Relaxed structures from a DFT study of gaseous SrF2; name: strontium difluoride

They can include metastable forms and fragments. An ion may have rearranged or come apart. Learned potentials proposed many of the starting structures.

The neutral form of SrF2 (2 F and 1 Sr atoms, singlet), relaxed in ωB97X-D3(BJ):
3
pbc="F F F"
Sr 0.235 0.467 0.19
F -1.768 0.194 0.899
F 1.533 -0.661 -1.088

The cation of SrF2 (2 F and 1 Sr atoms, charge +1, doublet), relaxed in ωB97X-D3(BJ):
3
pbc="F F F"
Sr 0.158 1.169 0.604
F -0.996 -0.632 0.034
F 0.838 -0.536 -0.638

The anion of SrF2 (2 F and 1 Sr atoms, charge -1, doublet), relaxed in ωB97X-D3(BJ):
3
pbc="F F F"
Sr 0.31 0.66 0.233
F -1.73 0.081 0.815
F 1.42 -0.741 -1.048
